Relaxed structures: amorphous SiO2/HfO2 with an oxide layer of 75% W and 25% La

Each slab has the added oxide between SiO2 below and HfO2 above. Learned potentials melted, quenched and relaxed it. DFT then relaxed only its middle, for up to 12 steps.

A slab (Hf24La2O117Si24W6), relaxed in r2SCAN:
173
Lattice="10.5 0 0 0 10.5 0 0 0 31" pbc="T T F"
O 2.17 0.05 5.514
O 4.675 0.869 5.539
O 9.89 1.242 5.473
O 7.197 1.579 5.716
O 4.207 8.718 5.876
O 5.341 3.475 5.995
Si 3.661 10.243 6.144
Si 0.76 0.581 6.167
Si 5.706 1.906 6.259
O 4.379 6.017 6.253
O 2.787 3.875 6.356
Si 8.631 1.666 6.467
Si 4.265 4.461 6.708
Si 4.683 7.5 6.866
O 0.191 9.733 6.873
O 0.354 4.46 7.024
O 1.183 1.843 7.092
O 8.65 3.185 7.056
O 6.298 7.531 7.128
Si 1.56 3.396 7.303
O 8.454 5.859 7.431
O 8.646 0.603 7.709
Si 9.352 4.511 7.66
O 3.704 10.429 7.769
O 5.608 1.663 7.876
Si 7.62 7.162 8.015
O 8.622 8.437 8.012
Si 9.533 9.768 8.016
O 3.813 7.754 8.222
O 4.452 4.374 8.333
Si 4.726 0.668 8.799
O 2.054 3.38 8.848
O 9.582 4.357 9.256
Si 3.193 4.416 9.404
O 10.167 9.769 9.504
O 2.598 5.926 9.568
O 7.128 6.9 9.571
Si 3.077 7.466 9.608
O 5.473 9.93 9.595
O 1.896 8.501 9.898
O 4.054 1.514 10.005
O 4.265 7.748 10.714
Si 0.695 9.305 10.695
Si 9.371 4.289 10.827
O 3.638 4.001 10.88
O 7.808 4.727 10.949
Si 4.999 9.14 10.945
Si 7.275 6.229 11.052
O 9.654 2.84 11.347
O 10.239 5.497 11.53
O 1.109 0.065 11.561
Si 4.273 1.168 11.572
O 0.09 8.156 11.719
O 3.989 10.092 11.803
O 5.909 1.24 11.917
O 5.869 6.053 11.864
O 6.352 9.12 11.921
O 8.254 7.079 12.041
O 8.557 0.438 12.129
Si 9.852 6.856 12.302
Si 3.099 3.701 12.382
O 3.496 2.098 12.594
W 7.057 0.09 12.816
O 1.599 3.789 12.794
La 0.37 1.842 12.85
O 6.63 3.822 13.134
Si 5.609 5.085 13.115
O 4.088 4.611 13.285
O 10.13 6.67 13.925
O 9.042 2.939 14.208
Si 7.5 3.027 14.215
O 6.821 1.478 14.325
O 7.666 9.519 14.287
O 5.912 5.804 14.538
O 1.714 0.49 14.818
Si 0.384 6.521 15.345
O 1.479 7.779 15.402
O 10.063 9.572 15.407
O 6.77 3.48 15.74
O 1.149 5.138 15.659
W 1.487 9.616 15.842
W 8.355 9.913 15.981
O 4.459 1.764 16.203
O 3.461 9.423 16.227
W 5.872 5.244 16.336
O 6.37 10.317 16.259
W 6.135 1.629 16.431
O 4.229 4.441 16.405
O 7.372 6.496 16.364
O 8.561 1.037 16.532
O 9.911 6.766 16.658
O 4.774 6.875 16.714
Hf 2.279 4.235 16.998
Si 8.492 7.034 17.387
W 4.355 8.427 17.448
O 8.376 8.725 17.39
O 1.186 10.043 17.507
O 1.679 2.672 18.017
O 6.303 4.969 18.038
O 6.36 1.984 18.148
O 5.778 9.093 18.257
O 2.132 5.46 18.437
O 3.216 8.109 18.721
O 8.223 6.613 18.91
O 10.383 0.611 19.908
Hf 1.142 2.224 19.879
La 1.353 9.275 19.88
O 7.749 0.449 20.046
O 7.848 3.712 20.026
O 10.463 3.944 19.989
Hf 6.821 5.485 20.011
O 5.249 0.386 20.124
O 5.333 3.915 20.109
O 0.328 7.182 20.11
O 5.749 7.318 20.162
Hf 6.563 9.309 20.195
Hf 6.569 2.136 20.335
Hf 1.357 5.416 20.27
O 2.502 0.874 20.546
O 2.383 3.575 20.827
O 8.219 8.831 21.25
O 3.056 5.95 21.265
O 3.093 8.937 21.446
Hf 9.234 0.411 21.528
O 8.204 5.745 21.524
Hf 4.003 0.264 21.63
Hf 9.206 3.815 21.59
Hf 4.121 4.063 21.621
Hf 9.506 7.329 21.617
Hf 4.369 7.386 21.635
O 7.981 2.098 21.898
O 0.066 2.145 22.001
O 5.115 2.16 22.014
O 0.207 5.539 22.114
O 5.472 5.611 22.114
O 0.096 9.194 22.056
O 5.557 9.191 22.055
O 4.233 0.39 23.727
O 9.484 0.388 23.72
O 4.242 3.883 23.726
O 9.493 3.877 23.722
O 4.235 7.393 23.73
O 9.487 7.387 23.723
O 1.511 0.388 23.921
O 6.761 0.386 23.922
O 1.521 3.885 23.914
O 6.77 3.885 23.914
O 1.513 7.387 23.921
O 6.762 7.388 23.924
Hf 0.399 2.137 24.206
Hf 5.649 2.137 24.209
Hf 0.404 5.633 24.205
Hf 5.653 5.634 24.21
Hf 0.398 9.138 24.207
Hf 5.646 9.138 24.215
Hf 2.982 0.388 25.311
Hf 8.234 0.385 25.307
Hf 2.986 3.885 25.308
Hf 8.238 3.882 25.305
Hf 2.984 7.387 25.312
Hf 8.237 7.385 25.307
O 1.835 2.14 25.736
O 4.277 2.137 25.683
O 7.087 2.138 25.735
O 9.527 2.132 25.68
O 1.84 5.634 25.734
O 4.281 5.636 25.679
O 7.093 5.633 25.735
O 9.532 5.631 25.673
O 1.835 9.137 25.734
O 4.276 9.142 25.687
O 7.088 9.136 25.737
O 9.528 9.137 25.677

A slab (Hf24La2O117Si24W6), relaxed in r2SCAN:
173
Lattice="10.5 0 0 0 10.5 0 0 0 31" pbc="T T F"
O 2.688 8.373 5.491
O 5.634 8.903 5.531
O 8.114 7.74 5.588
O 8.917 5.226 5.823
O 0.233 7.231 5.812
O 9.83 2.774 6.035
O 7.098 3.295 6.239
O 2.514 5.866 6.161
Si 4.132 8.754 6.193
O 1.936 1.716 6.311
Si 9.237 6.753 6.251
Si 1.753 7.309 6.338
Si 7.04 8.724 6.335
O 4.581 2.198 6.501
Si 8.638 3.799 6.536
O 4.945 4.82 6.481
O 7.721 10.191 6.554
O 3.812 10.216 6.801
O 10.269 0.332 6.907
Si 0.407 1.832 6.863
Si 5.612 3.394 6.905
Si 3.354 1.25 7.012
Si 3.883 5.871 7.056
O 4.424 7.41 7.081
Si 8.854 0.055 7.667
O 9.16 6.843 7.874
O 6.888 8.104 7.856
O 1.863 7.658 7.958
O 8.757 3.938 8.163
O 0.353 2.418 8.401
O 8.46 1.379 8.517
O 5.71 3.415 8.509
O 3.043 1.366 8.581
O 3.432 5.638 8.611
Si 8.254 7.881 8.728
O 9.001 9.326 8.711
Si 9.342 2.672 8.994
Si 2.546 6.866 9.236
Si 5.496 3.136 10.083
O 1.235 6.499 10.134
Si 3.184 1.378 10.178
O 3.351 7.919 10.164
O 8.172 7.438 10.292
O 3.93 2.804 10.458
O 6.403 1.875 10.581
O 9.284 2.947 10.555
O 1.68 1.048 10.658
O 6.053 4.386 10.911
O 4.037 0.269 11.02
O 5.031 6.625 11.437
O 0.91 8.964 11.437
Si 0.972 7.329 11.51
O 9.892 0.597 11.645
Si 0.908 0.081 11.705
Si 3.746 7.517 11.697
Si 8.475 7.191 11.887
Si 9.48 2.146 11.953
Si 5.94 5.472 12.088
O 10.087 6.685 12.101
Si 6.606 1.566 12.169
O 6.212 0.004 12.449
O 7.469 5.993 12.378
O 2.334 6.938 12.379
Si 4.611 10.258 12.453
O 4.222 8.717 12.625
O 8.062 1.968 12.698
O 0 2.985 12.841
O 8.363 8.42 12.901
O 5.578 2.422 13.036
O 1.499 0.465 13.157
O 5.095 5.042 13.381
O 3.969 0.406 13.791
Si 2.568 1.129 14.181
La 0.405 4.576 14.238
O 2.867 2.72 14.284
Hf 4.919 3.453 14.536
La 8.675 8.794 15.054
O 9.288 6.117 15.189
O 1.028 8.49 15.216
O 6.753 4.253 15.265
O 2.026 0.515 15.609
O 9.444 3.325 15.643
O 6.899 7.128 15.802
O 9.503 0.396 15.935
O 5.341 1.942 15.99
W 7.72 5.575 15.99
O 6.887 10.072 16.143
O 4.157 4.49 16.238
W 2.19 9.259 16.286
O 1.357 4.328 16.369
O 3.379 7.703 16.6
O 4.03 10.084 16.678
W 9.414 1.955 16.814
W 5.574 0.458 16.929
W 2.806 4.272 17.354
O 7.887 2.058 17.709
O 7.865 5.356 17.718
O 1.394 9.29 17.808
O 0.27 2.092 17.932
W 4.383 7.558 18.186
O 5.697 8.766 18.26
O 2.931 2.827 18.372
O 2.739 5.723 18.406
O 5.369 6.169 18.572
O 5.758 0.878 18.663
O 5.746 3.744 19.528
O 3.311 7.946 19.523
O 2.883 0.364 19.654
O 0.359 0.288 19.769
O 8.099 0.318 19.776
O 8.335 3.813 19.817
O 0.814 3.986 19.812
O 0.563 7.406 19.814
O 7.932 7.357 19.781
Hf 1.535 1.956 19.853
Hf 7.03 2.189 19.887
Hf 7.013 5.419 19.924
Hf 7.015 9.169 19.991
Hf 1.578 9.218 20.16
Hf 1.613 5.722 20.258
O 5.445 9.504 20.962
Hf 4.106 0.399 21.281
Hf 9.501 0.376 21.311
O 5.513 1.957 21.282
Hf 4.573 3.878 21.333
Hf 9.673 3.878 21.331
Hf 9.484 7.369 21.289
O 0.188 2.099 21.424
O 5.714 5.445 21.391
O 2.904 2.253 21.489
O 3.01 5.242 21.489
O 0.089 9.112 21.581
O 8.174 2.114 21.691
O 8.26 5.594 21.655
O 0.206 5.677 21.669
O 8.119 9.086 21.714
O 2.738 9.381 21.756
O 4.066 0.363 23.384
O 9.315 0.365 23.383
O 4.061 3.873 23.382
O 9.312 3.865 23.384
O 4.067 7.365 23.382
O 9.316 7.368 23.381
O 1.539 0.367 23.579
O 6.789 0.366 23.575
O 1.536 3.866 23.579
O 6.786 3.867 23.578
O 1.542 7.369 23.573
O 6.791 7.368 23.581
Hf 2.652 2.117 23.868
Hf 7.903 2.117 23.868
Hf 2.655 5.618 23.866
Hf 7.903 5.617 23.867
Hf 2.658 9.118 23.867
Hf 7.908 9.117 23.869
Hf 0.07 0.364 24.967
Hf 5.323 0.365 24.966
Hf 0.066 3.865 24.968
Hf 5.316 3.867 24.965
Hf 0.073 7.367 24.963
Hf 5.32 7.367 24.967
O 4.026 2.122 25.337
O 9.275 2.118 25.34
O 4.023 5.62 25.342
O 9.276 5.62 25.338
O 4.031 9.116 25.342
O 9.282 9.118 25.341
O 1.216 2.116 25.395
O 6.466 2.115 25.391
O 1.216 5.617 25.389
O 6.465 5.616 25.392
O 1.223 9.115 25.39
O 6.472 9.118 25.393

A slab (Hf24La2O117Si24W6), relaxed in r2SCAN:
173
Lattice="10.5 0 0 0 10.5 0 0 0 31" pbc="T T F"
O 8.064 9.692 5.455
O 6.904 7.275 5.696
O 8.141 2.042 5.896
O 1.685 6.778 5.966
O 9.667 7.594 5.97
O 1.143 9.414 5.96
O 4.306 6.373 6.092
Si 8.178 8.204 6.16
O 1.596 1.596 6.274
O 2.412 4.269 6.334
Si 8.206 0.493 6.45
Si 0.683 7.931 6.494
O 10.346 3.455 6.649
Si 2.838 5.842 6.62
Si 5.647 7.048 6.748
Si 0.858 0.258 6.842
Si 1.409 3.101 6.907
O 9.749 0.4 6.964
Si 8.802 3.103 6.973
O 8.108 4.556 7.148
O 6.993 0.261 7.545
O 5.395 8.51 7.478
O 7.948 8.412 7.781
O 6.148 6.028 7.896
O 0.767 7.976 8.124
O 2.857 6.079 8.213
Si 6.639 9.309 8.213
O 8.52 2.298 8.369
O 1.36 10.481 8.364
O 1.627 2.932 8.494
Si 7.375 5.182 8.465
Si 0.899 9.18 9.215
O 6.852 3.969 9.399
O 8.198 6.093 9.539
Si 7.671 2.615 9.702
Si 3.181 5.829 9.762
O 6.419 9.35 9.79
O 9.919 9.451 9.822
O 6.682 1.406 9.95
O 3.404 4.208 9.942
Si 2.22 3.091 10.005
O 4.339 6.864 10.213
O 1.877 8.893 10.466
Si 6.681 0.073 10.836
O 2.814 1.789 10.85
O 1.945 6.118 10.794
O 8.581 2.788 11.022
O 0.969 3.55 10.951
Si 7.933 6.411 11.123
Si 9.294 9.197 11.286
O 8.886 7.664 11.498
O 6.441 6.74 11.573
O 8.11 10.24 11.563
Si 4.894 7.101 11.76
O 5.561 0.288 11.891
O 8.303 5.164 12.053
Si 1.581 8.988 12.051
O 0.042 9.515 12.319
Si 2.74 1.363 12.43
Si 8.448 3.615 12.411
Si 2.331 6.146 12.387
Si 0.851 3.584 12.57
O 3.932 6.02 12.567
O 4.734 8.467 12.554
O 2.432 10.232 12.668
O 1.823 7.627 12.861
O 1.46 2.147 13.092
O 1.618 4.898 13.133
O 9.876 3.555 13.158
O 7.306 2.993 13.369
O 3.917 1.467 13.484
Hf 4.902 10.224 13.634
O 8.915 1.296 14.514
O 6.372 0.667 14.559
Si 7.437 1.867 14.553
La 0.218 0.186 14.778
O 4.618 4.1 14.778
O 10.233 8.226 14.807
O 4.239 9.065 15.338
O 7.652 7.434 15.752
O 7.262 2.729 16.013
O 2.288 2.762 16.132
O 2.695 5.456 16.131
W 9.183 8.054 16.215
O 1.97 10.245 16.243
W 3.812 4.024 16.258
O 4.708 2.201 16.738
O 9.083 9.782 16.684
W 3.283 9.198 16.83
O 0.091 1.515 16.992
O 2.047 7.807 17.101
O 0.256 4.271 17.353
W 6.292 2.47 17.543
W 1.212 2.731 17.643
O 5.13 4.425 17.605
O 9.961 7.086 17.605
Hf 1.47 6.026 17.734
O 4.07 0.004 17.8
O 6.725 0.836 17.92
O 4.346 7.945 18.126
O 2.592 4.129 18.252
La 9.119 0.523 18.792
O 2.2 1.779 19.03
O 7.58 3.109 18.968
O 5.066 2.473 19.437
O 10.458 2.672 19.403
O 2.791 6.287 19.375
O 7.962 9.047 19.35
O 8.136 5.955 19.53
O 0.091 9.274 19.499
Hf 4.153 4.433 19.583
O 0.25 5.824 19.571
O 2.808 9.285 19.614
O 5.239 6.151 19.723
Hf 3.974 0.621 19.763
Hf 9.345 7.651 19.815
Hf 9.227 4.277 19.852
W 4.133 7.826 19.921
O 5.222 9.447 19.911
O 7.781 0.825 20.814
O 2.609 4.09 20.932
Hf 1.314 2.333 20.998
Hf 6.594 2.466 21.003
Hf 1.357 9.479 21.038
Hf 6.886 9.48 21.042
Hf 1.559 5.89 21.105
Hf 6.785 5.979 21.091
O 2.623 0.733 21.262
O 7.897 4.126 21.337
O 5.341 4.225 21.4
O 2.799 7.636 21.357
O 7.96 7.682 21.417
O 0.118 0.7 21.463
O 5.316 0.851 21.488
O 0.084 4.19 21.507
O 0.173 7.637 21.477
O 5.408 7.697 21.496
O 1.249 2.456 23.151
O 6.505 2.453 23.16
O 6.505 5.946 23.156
O 1.254 5.951 23.151
O 1.249 9.449 23.151
O 6.499 9.455 23.158
O 3.975 2.452 23.345
O 9.226 5.955 23.348
O 9.219 9.452 23.343
O 9.225 2.456 23.355
O 3.977 5.952 23.353
O 3.973 9.455 23.353
Hf 5.09 0.704 23.642
Hf 10.335 0.702 23.631
Hf 5.092 4.201 23.639
Hf 10.34 4.206 23.637
Hf 5.088 7.703 23.639
Hf 10.339 7.706 23.633
Hf 2.502 2.451 24.735
Hf 7.753 2.453 24.746
Hf 2.501 5.951 24.739
Hf 7.755 5.952 24.741
Hf 2.499 9.452 24.738
Hf 7.753 9.451 24.74
O 1.202 0.702 25.104
O 6.455 0.706 25.119
O 1.204 4.207 25.114
O 6.456 4.202 25.117
O 1.206 7.704 25.108
O 6.458 7.702 25.11
O 3.644 0.706 25.163
O 8.897 0.698 25.159
O 3.646 4.198 25.158
O 8.899 4.207 25.164
O 3.647 7.701 25.164
O 8.9 7.705 25.161

A slab (Hf24La2O117Si24W6), relaxed in r2SCAN:
173
Lattice="10.5 0 0 0 10.5 0 0 0 31" pbc="T T F"
O 3.106 8.949 5.435
O 0.48 10.253 5.464
O 5.95 8.423 5.587
O 4.925 0.256 5.916
O 8.492 9.428 6.023
Si 4.584 9.181 6.113
O 8.967 1.576 6.165
Si 1.683 9.349 6.158
Si 9.61 0.079 6.343
O 7.892 6.78 6.261
Si 7.364 8.308 6.431
O 0.907 7.991 6.552
O 6.48 2.259 6.679
O 8.209 4.13 6.855
O 10.202 5.732 6.974
Si 5.309 1.259 7.12
Si 8.014 2.541 7.087
Si 8.597 5.654 7.205
O 3.987 2.076 7.488
O 2.145 10.183 7.47
Si 0.682 6.831 7.63
O 4.511 8.769 7.707
O 10.131 0.107 7.9
O 2.105 6.207 8.002
O 7.072 8.589 8.014
O 5.833 0.377 8.383
O 1.533 2.036 8.448
Si 1.116 0.447 8.463
O 8.243 2.182 8.659
Si 3.064 2.583 8.687
Si 5.747 9.278 8.653
O 3.358 4.165 8.754
O 8.265 6.064 8.755
O 0.012 7.313 9.035
Si 2.675 5.5 9.321
Si 9.114 6.965 9.788
O 3.826 6.488 9.879
O 6.833 3.887 9.951
O 1.237 10.39 9.986
Si 7.977 2.748 10.114
O 5.451 8.664 10.11
O 3.583 2.163 10.21
O 8.34 8.239 10.427
O 1.591 5.151 10.464
O 9.348 3.432 10.646
Si 4.957 7.246 10.741
O 9.481 6.061 11.05
O 6.199 6.232 10.961
O 7.443 1.694 11.212
Si 6.415 4.675 11.302
Si 1.099 9.892 11.524
Si 3.869 2.841 11.661
Si 9.267 4.632 11.738
O 5.051 3.949 11.783
O 2.143 8.713 11.849
Si 8.627 8.795 11.931
O 10.14 9.306 11.851
Si 1.572 4.9 12.079
O 4.374 7.529 12.199
O 2.543 3.603 12.299
O 7.72 4.571 12.32
O 7.647 9.979 12.429
O 1.292 0.611 12.579
O 0.1 4.517 12.65
Si 7.824 1.077 12.669
O 4.037 1.695 12.792
O 2.131 6.218 12.803
Si 2.892 7.651 12.804
O 9.353 1.464 13.003
O 8.421 7.622 13.037
Si 0.182 0.989 13.793
O 6.922 1.643 13.88
W 2.847 1.966 14.272
O 1.011 2.315 14.347
O 3.074 8.099 14.338
O 5.698 7.449 14.578
W 7.533 7.482 14.695
O 0.055 10.383 14.901
O 2.913 0.506 15.206
O 3.498 3.22 15.216
O 8.086 6.079 15.496
W 6.829 2.206 15.722
O 6.295 3.856 15.665
O 7.899 8.825 15.703
W 4.215 7.822 15.854
O 8.653 2.079 16.011
O 5.435 1.14 16.125
O 5.044 9.165 16.592
O 4.575 6.325 16.71
O 2.699 8.096 16.93
La 1.226 10.001 16.905
O 9.848 8.804 17.58
O 0.769 2.094 17.787
O 6.875 2.293 17.769
O 3.168 0.712 18.039
Hf 8.987 2.296 18.049
O 7.143 10.083 17.998
Hf 5.248 0.373 18.082
La 5.679 4.598 18.101
O 3.733 3.192 18.206
O 7.494 7.212 18.183
W 8.276 8.739 18.394
W 2.302 2.253 18.792
Hf 3.236 7.664 18.972
O 8.738 3.848 19.131
O 1.798 9.191 19.232
O 4.805 9.192 19.235
O 9.106 0.888 19.33
O 1.925 6.3 19.361
O 4.839 6.385 19.439
O 1.846 3.635 19.942
O 5.419 1.005 20.051
O 8.619 8.937 20.188
O 1.991 1.207 20.371
O 5.608 4.074 20.446
O 9.195 6.1 20.402
Hf 8.932 4.177 21.086
O 3.151 7.91 21.071
Hf 5.369 9.51 21.128
Hf 1.77 9.567 21.132
Hf 8.883 0.928 21.314
Hf 5.359 5.944 21.297
Hf 1.7 6.34 21.292
O 10.161 2.522 21.399
O 6.461 7.779 21.355
Hf 5.535 2.363 21.496
O 7.604 2.6 21.514
Hf 8.653 7.419 21.569
O 0.416 7.88 21.581
Hf 1.718 2.829 21.775
O 3.663 10.215 21.947
O 0.07 10.444 21.943
O 7.052 10.466 21.911
O 3.66 2.703 21.984
O 0.389 4.838 21.959
O 3.513 5.397 21.956
O 7.311 5.351 21.972
O 1.885 1.278 23.553
O 5.386 1.278 23.556
O 8.887 1.279 23.556
O 1.888 6.53 23.562
O 5.387 6.526 23.559
O 8.89 6.53 23.559
O 1.89 4.003 23.751
O 5.389 3.999 23.753
O 8.89 4.003 23.756
O 5.39 9.249 23.751
O 1.89 9.251 23.754
O 8.888 9.251 23.753
Hf 0.139 5.118 24.044
Hf 3.64 5.117 24.041
Hf 7.139 5.115 24.041
Hf 0.138 10.366 24.037
Hf 3.64 10.364 24.036
Hf 7.14 10.366 24.04
Hf 1.889 2.528 25.139
Hf 5.388 2.527 25.142
Hf 8.889 2.528 25.142
Hf 1.888 7.78 25.147
Hf 5.389 7.779 25.143
Hf 8.888 7.779 25.143
O 0.139 1.233 25.509
O 3.639 1.232 25.507
O 7.14 1.232 25.514
O 0.138 6.484 25.517
O 3.64 6.483 25.515
O 7.139 6.483 25.512
O 0.142 3.673 25.566
O 3.639 3.674 25.567
O 7.138 3.673 25.568
O 0.138 8.927 25.566
O 3.64 8.925 25.567
O 7.137 8.924 25.567

A slab (Hf24La2O117Si24W6), relaxed in r2SCAN:
173
Lattice="10.5 0 0 0 10.5 0 0 0 30" pbc="T T F"
O 5.563 3.87 5.019
O 8.309 4.967 5.033
O 2.836 3.386 5.253
O 0.028 6.51 5.292
O 0.514 9.245 5.408
O 0.252 3.848 5.516
O 1.137 1.319 5.71
Si 7.028 4.199 5.72
Si 9.777 5.136 5.755
O 6.629 0.207 5.913
O 9.182 0.542 5.932
O 7.637 2.713 5.929
Si 4.324 3.213 5.895
O 4.456 1.588 6.023
Si 1.472 2.885 5.989
Si 0.607 7.782 6.122
O 4.326 9.26 6.072
Si 0.201 0.11 6.243
Si 7.81 1.194 6.428
O 2.194 7.564 6.441
Si 5.103 0.162 6.465
O 6.644 5.121 7.016
Si 3.623 8.075 7.011
O 4.559 6.758 7.225
O 4.365 4.037 7.317
O 9.522 5.233 7.342
O 10.154 7.907 7.446
O 1.792 2.909 7.581
Si 5.218 5.362 7.784
O 0.399 10.289 7.865
O 7.838 1.337 8.03
O 5.194 0.178 8.072
O 3.38 8.829 8.437
Si 10.381 8.952 8.678
Si 9.431 4.89 8.882
Si 1.638 3.67 9.01
O 8.715 3.487 9.129
Si 4.457 9.774 9.203
O 0.462 4.719 9.288
O 2.866 4.67 9.315
O 5.371 5.229 9.388
Si 8.119 2.033 9.463
O 8.969 8.784 9.493
O 8.766 6.097 9.681
O 1.011 8.55 9.771
O 5.47 8.684 9.87
O 1.426 2.494 10.11
Si 4.195 4.43 10.182
O 4.268 2.828 10.303
O 3.931 0.217 10.4
O 9.114 1.145 10.413
O 6.819 2.317 10.371
Si 8.809 7.486 10.49
O 7.388 7.521 11.236
Si 4.066 1.563 11.296
Si 1.018 8.017 11.329
Si 6.038 8.33 11.306
O 1.934 6.691 11.454
O 3.973 5.089 11.639
O 9.978 7.521 11.594
Si 1.427 2.636 11.725
Si 6.635 2.553 11.99
Si 9.245 1.129 12.053
O 6.289 9.771 12.122
O 2.709 1.729 12.192
O 1.546 4.172 12.163
O 5.305 1.627 12.322
Si 2.501 5.482 12.332
O 1.556 9.124 12.348
O 0.128 1.985 12.417
O 6.4 4.041 12.471
O 5.136 7.676 12.517
O 7.965 1.91 12.659
O 9.535 10.308 12.873
La 5.2 5.414 13.819
O 2.968 5.723 13.822
W 5.533 9.285 13.764
La 1.004 10.347 14.044
O 3.947 9.838 14.117
O 9.018 5.508 14.333
O 4.824 3.147 14.822
O 6.338 7.768 14.783
O 6.67 10.202 14.862
O 2.113 2.289 15.172
O 9.176 9.56 15.507
O 9.411 3.363 15.815
O 1.68 8.591 15.902
W 7.671 8.793 15.859
W 3.587 2.739 16.003
W 9.075 5.367 16.028
O 3.837 6.807 16.14
O 8.441 7.167 16.266
O 0.07 0.975 16.917
O 0.158 5.564 16.905
O 3.517 4.236 17.023
O 7.545 4.878 16.973
W 2.866 7.933 17.005
O 3.998 1.345 17.07
O 7.711 1.37 17.094
W 9.289 2.155 17.142
O 4.142 9.16 17.372
O 6.988 9.23 17.439
O 9.523 3.558 18.461
O 2.382 6.721 18.527
O 1.968 9.224 18.674
Hf 3.72 0.151 18.779
O 5.605 3.824 18.754
O 5.549 6.423 18.828
O 2.016 1.289 18.932
Hf 3.907 4.984 18.927
O 9.26 9.215 18.855
Hf 7.51 0.001 18.996
O 5.655 0.837 19.037
O 9.211 1.211 19.023
O 2.031 4.142 18.995
Hf 0.35 5.192 19.013
Hf 7.177 5.191 18.97
O 9.011 6.258 19.003
Hf 0.4 10.413 19.24
O 4.019 8.982 20.165
Hf 5.618 2.458 20.324
Hf 9.09 7.799 20.314
Hf 2.184 7.888 20.337
O 7.182 8.927 20.252
Hf 2.096 2.66 20.415
O 7.465 3.728 20.371
Hf 5.556 7.691 20.42
Hf 9.149 2.646 20.468
O 3.911 3.702 20.532
O 0.51 6.503 20.615
O 0.254 3.83 20.658
O 0.436 8.994 20.704
O 3.822 1.22 20.764
O 7.418 1.199 20.824
O 3.785 6.447 20.799
O 7.299 6.447 20.832
O 0.374 1.224 20.87
O 2.105 2.347 22.473
O 5.61 2.345 22.472
O 9.109 2.349 22.473
O 2.114 7.597 22.486
O 5.613 7.597 22.486
O 9.116 7.602 22.492
O 2.109 5.071 22.677
O 5.612 5.07 22.674
O 9.112 5.074 22.681
O 2.114 10.318 22.67
O 5.612 10.316 22.67
O 9.113 10.32 22.678
Hf 0.364 0.936 22.954
Hf 3.863 0.934 22.952
Hf 7.361 0.933 22.956
Hf 0.362 6.188 22.974
Hf 3.862 6.186 22.966
Hf 7.362 6.188 22.971
Hf 2.109 3.596 24.061
Hf 5.61 3.596 24.059
Hf 9.109 3.596 24.062
Hf 5.613 8.849 24.069
Hf 2.115 8.851 24.068
Hf 9.115 8.853 24.074
O 0.357 2.301 24.429
O 3.86 2.303 24.424
O 7.359 2.301 24.429
O 0.37 7.555 24.449
O 3.865 7.554 24.441
O 7.363 7.554 24.446
O 0.36 4.742 24.495
O 3.86 4.743 24.49
O 7.359 4.743 24.494
O 0.367 9.999 24.488
O 3.863 9.999 24.489
O 7.361 9.997 24.49
